Relaxed surfaces of MnMoO4 (P2/c)

Miller indices refer to the conventional cell with roughly a = 4.7 Å, b = 5.7 Å, c = 5.0 Å, beta = 90.6°. A slab's termination, or an adsorbate's site, needn't be the most stable one. Unless it was free, the lattice is the bulk crystal's, which may come from another functional.

A (010) slab with OH added as an adsorbate (1 H, 8 Mn, 8 Mo and 33 O atoms, net moment 1 μB), relaxed in r2SCAN+U with the first 16 atoms held:
50
Lattice="4.9584 0 0 0.1037 9.6055 0 0 0 24.6769" pbc="T T F"
O 4.612 1.274 6.074
O 2.86 3.543 6.075
O 4.663 6.078 6.075
O 2.911 8.347 6.075
Mn 1.23 0.008 6.616
Mn 1.282 4.811 6.615
Mo 3.737 2.408 7.108
Mo 3.787 7.213 7.109
O 2.256 1.357 7.648
O 0.26 3.458 7.648
O 2.306 6.161 7.648
O 0.31 8.263 7.649
O 4.715 1.375 8.827
O 2.759 3.442 8.828
O 4.767 6.177 8.827
O 2.811 8.243 8.828
Mo 1.261 2.398 9.321
Mo 1.304 7.221 9.321
Mn 3.71 0.004 10.044
Mn 3.762 4.812 9.992
O 1.997 1.195 10.415
O 0.515 3.622 10.391
O 2.048 5.991 10.387
O 0.571 8.43 10.408
O 4.517 5.99 11.74
O 4.488 1.203 11.806
O 3.017 3.632 11.782
O 3.052 8.433 11.794
Mn 1.28 4.812 12.082
Mn 1.24 0.006 12.22
Mo 3.799 2.461 12.874
Mo 3.755 7.164 12.851
O 0.361 3.434 13.301
O 2.231 6.167 13.262
O 2.277 1.414 13.398
O 0.312 8.209 13.367
O 4.817 1.332 14.533
O 4.705 6.096 14.491
O 2.756 8.198 14.532
O 2.875 3.495 14.605
Mo 1.248 7.133 15.025
Mo 1.339 2.376 15.05
Mn 3.842 9.552 15.498
Mn 3.772 4.77 15.82
O 0.382 3.534 15.999
O 2.126 5.902 15.959
O 2.189 1.278 16.122
O 0.44 8.275 16.087
O 4.307 5.555 17.339
H 0.272 5.346 17.541

A (010) slab with OH added as an adsorbate (1 H, 8 Mn, 8 Mo and 33 O atoms, net moment 1 μB), relaxed in r2SCAN+U with the first 16 atoms held:
50
Lattice="4.9584 0 0 0.1037 9.6055 0 0 0 24.6769" pbc="T T F"
O 4.612 1.274 6.074
O 2.86 3.543 6.075
O 4.663 6.078 6.075
O 2.911 8.347 6.075
Mn 1.23 0.008 6.616
Mn 1.282 4.811 6.615
Mo 3.737 2.408 7.108
Mo 3.787 7.213 7.109
O 2.256 1.357 7.648
O 0.26 3.458 7.648
O 2.306 6.161 7.648
O 0.31 8.263 7.649
O 4.715 1.375 8.827
O 2.759 3.442 8.828
O 4.767 6.177 8.827
O 2.811 8.243 8.828
Mo 1.261 2.398 9.32
Mo 1.305 7.218 9.32
Mn 3.71 0.004 10.037
Mn 3.762 4.811 9.989
O 1.997 1.196 10.415
O 0.517 3.621 10.395
O 2.046 5.989 10.387
O 0.573 8.428 10.41
O 4.508 5.982 11.737
O 4.481 1.199 11.803
O 3.015 3.627 11.785
O 3.052 8.434 11.792
Mn 1.273 4.804 12.095
Mn 1.339 9.604 12.22
Mo 3.751 7.161 12.849
Mo 3.791 2.451 12.875
O 0.355 3.427 13.313
O 2.221 6.168 13.264
O 2.268 1.413 13.395
O 0.308 8.204 13.363
O 4.808 1.326 14.532
O 4.699 6.097 14.483
O 2.752 8.196 14.528
O 2.859 3.491 14.603
Mo 1.242 7.13 15.02
Mo 1.326 2.38 15.05
Mn 3.832 9.548 15.506
Mn 3.765 4.773 15.815
O 0.368 3.527 16.016
O 2.124 5.907 15.959
O 2.177 1.275 16.117
O 0.436 8.279 16.079
O 4.309 5.568 17.327
H 0.228 5.253 17.579

A (010) slab with O added as an adsorbate (8 Mn, 8 Mo and 33 O atoms), relaxed in r2SCAN+U with the first 16 atoms held:
49
Lattice="4.9584 0 0 0.1037 9.6055 0 0 0 24.6769" pbc="T T F"
O 4.612 1.274 6.074
O 2.86 3.543 6.075
O 4.663 6.078 6.075
O 2.911 8.347 6.075
Mn 1.23 0.008 6.616
Mn 1.282 4.811 6.615
Mo 3.737 2.408 7.108
Mo 3.787 7.213 7.109
O 2.256 1.357 7.648
O 0.26 3.458 7.648
O 2.306 6.161 7.648
O 0.31 8.263 7.649
O 4.715 1.375 8.827
O 2.759 3.442 8.828
O 4.767 6.177 8.827
O 2.811 8.243 8.828
Mo 1.258 2.407 9.321
Mo 1.309 7.208 9.322
Mn 3.704 0.007 10.014
Mn 3.769 4.804 10.017
O 1.99 1.191 10.405
O 0.529 3.628 10.403
O 2.06 5.998 10.398
O 0.565 8.421 10.407
O 4.45 1.174 11.743
O 3.032 3.639 11.767
O 4.555 6.021 11.763
O 3.036 8.426 11.797
Mn 1.303 4.799 12.158
Mn 1.309 9.596 12.159
Mo 3.718 2.378 12.85
Mo 3.796 7.204 12.857
O 0.331 3.399 13.334
O 2.299 6.179 13.341
O 2.211 1.352 13.361
O 0.297 8.272 13.408
O 4.652 1.392 14.427
O 2.755 3.49 14.447
O 4.809 6.105 14.477
O 2.764 8.248 14.595
Mo 1.224 2.449 14.995
Mo 1.324 7.141 15.091
Mn 3.746 4.8 15.52
Mn 3.984 9.538 15.511
O 0.4 3.621 15.994
O 2.207 5.997 16.104
O 1.264 0.978 16.24
O 2.573 1.585 16.238
O 0.378 8.144 16.18

A (010) slab with O added as an adsorbate (8 Mn, 8 Mo and 33 O atoms, net moment 2 μB), relaxed in r2SCAN+U with the first 16 atoms held:
49
Lattice="4.9584 0 0 0.1037 9.6055 0 0 0 24.6769" pbc="T T F"
O 4.612 1.274 6.074
O 2.86 3.543 6.075
O 4.663 6.078 6.075
O 2.911 8.347 6.075
Mn 1.23 0.008 6.616
Mn 1.282 4.811 6.615
Mo 3.737 2.408 7.108
Mo 3.787 7.213 7.109
O 2.256 1.357 7.648
O 0.26 3.458 7.648
O 2.306 6.161 7.648
O 0.31 8.263 7.649
O 4.715 1.375 8.827
O 2.759 3.442 8.828
O 4.767 6.177 8.827
O 2.811 8.243 8.828
Mo 1.263 2.394 9.319
Mo 1.303 7.223 9.32
Mn 3.711 0.007 10.047
Mn 3.763 4.809 9.983
O 1.998 1.195 10.415
O 0.521 3.627 10.386
O 2.046 5.991 10.386
O 0.569 8.423 10.415
O 4.49 1.192 11.802
O 3.03 3.634 11.767
O 4.495 5.983 11.766
O 3.036 8.426 11.802
Mn 1.283 4.808 12.066
Mn 1.231 0.006 12.247
Mo 3.816 2.469 12.865
Mo 3.709 7.148 12.865
O 0.39 3.435 13.268
O 2.176 6.182 13.266
O 2.295 1.427 13.388
O 0.272 8.19 13.387
O 4.83 1.356 14.529
O 2.696 8.259 14.53
O 2.92 3.516 14.577
O 4.604 6.101 14.576
Mo 1.361 2.41 15.032
Mo 1.206 7.205 15.031
Mn 3.711 0.005 15.514
Mn 3.763 4.809 15.809
O 0.463 3.617 15.927
O 2.099 5.993 15.922
O 2.195 1.315 16.127
O 0.373 8.301 16.127
O 3.768 4.821 17.395

A (010) slab with O2H added as an adsorbate (1 H, 8 Mn, 8 Mo and 34 O atoms, net moment 1 μB), relaxed in r2SCAN+U with the first 16 atoms held:
51
Lattice="4.9584 0 0 0.1037 9.6055 0 0 0 24.6769" pbc="T T F"
O 4.612 1.274 6.074
O 2.86 3.543 6.075
O 4.663 6.078 6.075
O 2.911 8.347 6.075
Mn 1.23 0.008 6.616
Mn 1.282 4.811 6.615
Mo 3.737 2.408 7.108
Mo 3.787 7.213 7.109
O 2.256 1.357 7.648
O 0.26 3.458 7.648
O 2.306 6.161 7.648
O 0.31 8.263 7.649
O 4.715 1.375 8.827
O 2.759 3.442 8.828
O 4.767 6.177 8.827
O 2.811 8.243 8.828
Mo 1.253 2.418 9.32
Mo 1.312 7.201 9.321
Mn 3.709 0.008 9.994
Mn 3.76 4.807 10.04
O 1.996 1.19 10.389
O 0.517 3.627 10.407
O 2.051 6 10.413
O 0.567 8.427 10.391
O 4.458 1.185 11.744
O 2.994 3.632 11.8
O 4.537 6.007 11.792
O 3.064 8.434 11.784
Mn 1.227 0.006 12.096
Mn 1.287 4.809 12.212
Mo 3.694 2.357 12.853
Mo 3.839 7.249 12.869
O 2.168 1.375 13.285
O 0.4 8.242 13.306
O 0.25 3.415 13.359
O 2.325 6.216 13.391
O 4.629 1.334 14.501
O 2.675 3.432 14.538
O 4.846 6.155 14.52
O 2.883 8.315 14.597
Mo 1.169 2.391 15.028
Mo 1.368 7.219 15.048
Mn 3.747 4.805 15.505
Mn 3.705 0.008 15.818
O 2.037 1.175 16.01
O 0.405 8.353 16.009
O 0.345 3.527 16.079
O 2.21 6.105 16.118
O 4.222 0.911 17.363
H 1.079 0.667 17.681
O 0.272 0.359 18.142

A (010) slab with O2H added as an adsorbate (1 H, 8 Mn, 8 Mo and 34 O atoms, net moment 1 μB), relaxed in r2SCAN+U with the first 16 atoms held:
51
Lattice="4.9584 0 0 0.1037 9.6055 0 0 0 24.6769" pbc="T T F"
O 4.612 1.274 6.074
O 2.86 3.543 6.075
O 4.663 6.078 6.075
O 2.911 8.347 6.075
Mn 1.23 0.008 6.616
Mn 1.282 4.811 6.615
Mo 3.737 2.408 7.108
Mo 3.787 7.213 7.109
O 2.256 1.357 7.648
O 0.26 3.458 7.648
O 2.306 6.161 7.648
O 0.31 8.263 7.649
O 4.715 1.375 8.827
O 2.759 3.442 8.828
O 4.767 6.177 8.827
O 2.811 8.243 8.828
Mo 1.253 2.418 9.32
Mo 1.314 7.198 9.321
Mn 3.71 0.006 9.986
Mn 3.763 4.807 10.037
O 1.991 1.186 10.388
O 0.515 3.623 10.409
O 2.058 6.001 10.412
O 0.575 8.426 10.397
O 4.441 1.182 11.745
O 2.975 3.631 11.783
O 4.565 6.013 11.792
O 3.086 8.434 11.791
Mn 1.325 9.597 12.093
Mn 1.286 4.809 12.231
Mo 3.655 2.349 12.84
Mo 3.868 7.254 12.875
O 2.125 1.379 13.271
O 0.431 8.244 13.342
O 0.199 3.413 13.361
O 2.375 6.205 13.384
O 4.551 1.324 14.512
O 2.635 3.442 14.521
O 4.889 6.147 14.528
O 2.936 8.308 14.6
Mo 1.135 2.416 15.026
Mo 1.408 7.194 15.073
Mn 3.761 4.788 15.468
Mn 3.671 0.064 15.731
O 1.928 1.192 15.978
O 0.299 3.523 16.11
O 2.269 6.065 16.118
O 0.541 8.293 16.113
O 4.234 0.836 17.294
O 3.71 9.285 17.836
H 4.47 8.675 17.92

A (010) slab with O2H added as an adsorbate (1 H, 8 Mn, 8 Mo and 34 O atoms, net moment 1 μB), relaxed in r2SCAN+U with the first 16 atoms held:
51
Lattice="4.9584 0 0 0.1037 9.6055 0 0 0 24.6769" pbc="T T F"
O 4.612 1.274 6.074
O 2.86 3.543 6.075
O 4.663 6.078 6.075
O 2.911 8.347 6.075
Mn 1.23 0.008 6.616
Mn 1.282 4.811 6.615
Mo 3.737 2.408 7.108
Mo 3.787 7.213 7.109
O 2.256 1.357 7.648
O 0.26 3.458 7.648
O 2.306 6.161 7.648
O 0.31 8.263 7.649
O 4.715 1.375 8.827
O 2.759 3.442 8.828
O 4.767 6.177 8.827
O 2.811 8.243 8.828
Mo 1.255 2.417 9.32
Mo 1.313 7.202 9.32
Mn 3.712 0.006 9.992
Mn 3.764 4.811 10.033
O 1.996 1.192 10.394
O 0.517 3.62 10.412
O 2.048 5.994 10.409
O 0.573 8.429 10.391
O 3.069 8.438 11.745
O 4.458 1.186 11.784
O 2.991 3.615 11.788
O 4.53 5.991 11.793
Mn 1.236 0.009 12.104
Mn 1.282 4.812 12.211
Mo 3.683 2.371 12.869
Mo 3.827 7.257 12.852
O 2.162 1.384 13.31
O 0.394 8.252 13.29
O 0.241 3.411 13.383
O 2.312 6.211 13.357
O 2.671 3.481 14.512
O 4.829 6.21 14.533
O 2.878 8.305 14.497
O 4.63 1.325 14.596
Mo 1.188 2.426 15.046
Mo 1.38 7.259 15.027
Mn 3.758 4.838 15.501
Mn 3.688 0.028 15.809
O 2.146 1.297 16.019
O 0.517 8.466 16.02
O 0.344 3.542 16.111
O 2.194 6.106 16.073
O 3.269 8.706 17.34
H 1.449 8.886 17.681
O 2.253 9.221 18.131

A (010) slab (8 Mn, 8 Mo and 32 O atoms), relaxed in r2SCAN+U with the first 16 atoms held:
48
Lattice="4.9584 0 0 0.1037 9.6055 0 0 0 24.6769" pbc="T T F"
O 4.612 1.274 6.074
O 2.86 3.543 6.075
O 4.663 6.078 6.075
O 2.911 8.347 6.075
Mn 1.23 0.008 6.616
Mn 1.282 4.811 6.615
Mo 3.737 2.408 7.108
Mo 3.787 7.213 7.109
O 2.256 1.357 7.648
O 0.26 3.458 7.648
O 2.306 6.161 7.648
O 0.31 8.263 7.649
O 4.715 1.375 8.827
O 2.759 3.442 8.828
O 4.767 6.177 8.827
O 2.811 8.243 8.828
Mo 1.257 2.408 9.321
Mo 1.309 7.21 9.322
Mn 3.711 0.006 10.009
Mn 3.763 4.809 10.01
O 1.997 1.192 10.402
O 0.518 3.623 10.403
O 2.049 5.996 10.403
O 0.57 8.427 10.402
O 4.478 1.192 11.77
O 2.998 3.622 11.771
O 4.528 5.996 11.77
O 3.049 8.427 11.772
Mn 1.231 0.005 12.165
Mn 1.284 4.809 12.163
Mo 3.736 2.406 12.851
Mo 3.788 7.21 12.852
O 2.237 1.374 13.346
O 0.28 3.44 13.345
O 2.288 6.177 13.346
O 0.329 8.244 13.347
O 4.733 1.359 14.525
O 2.735 3.461 14.522
O 4.784 6.161 14.524
O 2.788 8.262 14.526
Mo 1.255 2.412 15.065
Mo 1.307 7.213 15.066
Mn 3.707 0.009 15.558
Mn 3.758 4.812 15.557
O 2.131 1.278 16.099
O 0.378 3.547 16.097
O 2.182 6.076 16.098
O 0.429 8.346 16.1
